Relaxed point defects in SnSb4Te7 (P-3m1)

Each is one defect in a periodic cell, named by the atoms that it adds and removes. Nearby atoms may have rearranged, and its site needn't be the most stable one. Unless it was free, the lattice is the bulk crystal's, which may come from another functional.

Sb in place of one Te atom (Sb65Sn16Te111, charge -1), relaxed in r2SCAN+rVV10:
192
Lattice="-17.2637 0 0 -8.6318 14.9508 0 0 0 -24.2513" pbc="T T T"
Te -15.102 1.247 -22.369
Te -10.786 1.246 -22.368
Te -6.47 1.246 -22.369
Te -2.154 1.247 -22.369
Te -17.259 4.984 -22.369
Te -12.946 4.984 -22.37
Te -8.627 4.983 -22.369
Te -4.309 4.983 -22.369
Te -19.416 8.722 -22.367
Te -15.103 8.722 -22.368
Te -10.787 8.722 -22.369
Te -6.468 8.722 -22.368
Te -21.575 12.461 -22.367
Te -17.26 12.46 -22.366
Te -12.944 12.46 -22.368
Te -8.628 12.462 -22.369
Sb -17.266 2.494 -20.376
Sb -12.949 2.493 -20.375
Sb -8.635 2.49 -20.373
Sb -4.321 2.493 -20.375
Sb -19.424 6.233 -20.374
Sb -15.108 6.233 -20.374
Sb -10.793 6.231 -20.379
Sb -6.476 6.231 -20.377
Sb -21.578 9.972 -20.372
Sb -17.266 9.972 -20.368
Sb -12.954 9.972 -20.373
Sb -8.634 9.97 -20.378
Sb -23.738 13.707 -20.375
Sb -19.421 13.706 -20.369
Sb -15.112 13.706 -20.369
Sb -10.793 13.707 -20.374
Te -19.415 3.729 -18.708
Te -15.099 3.73 -18.707
Te -10.783 3.73 -18.708
Te -6.467 3.73 -18.707
Te -21.572 7.466 -18.707
Te -17.256 7.466 -18.703
Te -12.941 7.466 -18.707
Te -8.625 7.467 -18.711
Te -23.731 11.206 -18.707
Te -19.413 11.206 -18.7
Te -15.098 11.205 -18.7
Te -10.782 11.205 -18.707
Te -25.889 14.943 -18.707
Te -21.573 14.944 -18.705
Te -17.257 14.942 -18.701
Te -12.941 14.943 -18.704
Te -15.119 1.257 -15.753
Te -10.804 1.261 -15.768
Te -6.482 1.261 -15.766
Te -2.162 1.256 -15.753
Te -17.268 4.986 -15.752
Te -12.961 4.986 -15.761
Te -8.641 4.994 -15.775
Te -4.312 4.982 -15.759
Te -19.434 8.723 -15.769
Te -15.106 8.72 -15.771
Te -10.795 8.727 -15.773
Te -6.482 8.727 -15.774
Te -21.596 12.469 -15.769
Te -17.268 12.465 -15.764
Te -12.944 12.468 -15.769
Te -8.638 12.474 -15.764
Sb -17.267 2.494 -14.054
Sb -12.962 2.489 -14.055
Sb -8.639 2.482 -14.1
Sb -4.312 2.489 -14.054
Sb -19.415 6.227 -14.055
Sb -15.117 6.228 -14.055
Sb -10.8 6.228 -14.085
Sb -6.471 6.226 -14.088
Sb -21.571 9.976 -14.102
Sb -17.266 9.957 -14.068
Sb -12.963 9.977 -14.103
Sb -8.635 9.977 -14.087
Sb -23.741 13.718 -14.056
Sb -19.438 13.716 -14.064
Sb -15.099 13.714 -14.066
Sb -10.793 13.718 -14.056
Te -17.265 0.006 -12.109
Te -8.633 0.003 -12.12
Te -15.111 3.739 -12.109
Te -10.796 3.742 -12.113
Te -6.472 3.741 -12.116
Te -2.157 3.739 -12.111
Te -17.263 7.492 -12.143
Te -12.948 7.475 -12.115
Te -8.631 7.477 -12.128
Te -4.315 7.475 -12.119
Te -19.423 11.214 -12.121
Te -15.105 11.213 -12.12
Te -10.787 11.218 -12.117
Te -6.477 11.219 -12.117
Te -21.568 14.946 -12.142
Te -12.96 14.945 -12.142
Sb -10.806 1.245 -10.171
Sb -6.454 1.243 -10.175
Sb -12.956 4.981 -10.166
Sb -8.629 4.983 -10.164
Sb -4.305 4.98 -10.171
Sb -19.406 8.709 -10.174
Sb -15.114 8.708 -10.172
Sb -10.787 8.726 -10.163
Sb -6.467 8.724 -10.165
Sb -21.583 12.478 -10.173
Sb -17.262 12.459 -10.17
Sb -12.938 12.476 -10.174
Sb -8.628 12.472 -10.171
Sb -15.188 1.295 -10.02
Sb -2.072 1.297 -10.018
Sb -17.264 4.89 -10.018
Te -12.945 2.492 -8.454
Te -8.624 2.483 -8.488
Te -4.314 2.496 -8.455
Te -19.425 6.225 -8.452
Te -15.099 6.224 -8.451
Te -10.783 6.228 -8.478
Te -6.465 6.226 -8.478
Te -21.567 9.968 -8.488
Te -17.258 9.958 -8.478
Te -12.945 9.968 -8.486
Te -8.622 9.967 -8.478
Te -23.737 13.699 -8.453
Te -19.42 13.705 -8.478
Te -15.097 13.705 -8.482
Te -10.779 13.698 -8.455
Sb -17.26 2.489 -8.299
Te -12.949 0.007 -5.557
Te -8.636 0.009 -5.557
Te -4.322 0.009 -5.557
Te -0.003 0.007 -5.568
Te -15.106 3.749 -5.569
Te -10.788 3.749 -5.555
Te -6.485 3.749 -5.558
Te -2.166 3.753 -5.566
Te -17.268 7.488 -5.557
Te -12.947 7.489 -5.556
Te -8.636 7.485 -5.559
Te -4.326 7.489 -5.558
Te -19.427 11.221 -5.557
Te -15.11 11.221 -5.558
Te -10.793 11.216 -5.558
Te -6.475 11.216 -5.558
Sb -15.099 1.244 -3.896
Sb -10.782 1.246 -3.888
Sb -6.47 1.247 -3.889
Sb -2.152 1.245 -3.896
Sb -17.257 4.984 -3.896
Sb -12.938 4.986 -3.892
Sb -8.625 4.986 -3.886
Sb -4.315 4.985 -3.891
Sb -19.419 8.72 -3.888
Sb -15.099 8.721 -3.887
Sb -10.781 8.719 -3.886
Sb -6.471 8.718 -3.887
Sb -21.575 12.456 -3.887
Sb -17.259 12.457 -3.889
Sb -12.941 12.455 -3.889
Sb -8.625 12.453 -3.894
Te -17.265 2.493 -1.905
Te -12.95 2.493 -1.903
Te -8.633 2.492 -1.901
Te -4.316 2.492 -1.904
Te -19.422 6.229 -1.904
Te -15.108 6.229 -1.903
Te -10.792 6.229 -1.897
Te -6.474 6.231 -1.898
Te -21.58 9.969 -1.901
Te -17.265 9.968 -1.901
Te -12.95 9.969 -1.9
Te -8.633 9.971 -1.897
Te -23.739 13.708 -1.903
Te -19.423 13.706 -1.901
Te -15.107 13.706 -1.901
Te -10.791 13.707 -1.904
Sn -17.261 0.003 -0.012
Sn -12.946 0.002 -0.012
Sn -8.63 0.001 -0.01
Sn -4.314 0.001 -0.011
Sn -19.417 3.738 -0.012
Sn -15.105 3.737 -0.012
Sn -10.789 3.737 -0.01
Sn -6.471 3.738 -0.01
Sn -21.576 7.477 -0.009
Sn -17.262 7.476 -0.011
Sn -12.947 7.476 -0.009
Sn -8.631 7.478 -0.009
Sn -23.735 11.216 -0.009
Sn -19.42 11.214 -0.01
Sn -15.104 11.215 -0.01
Sn -10.788 11.216 -0.009
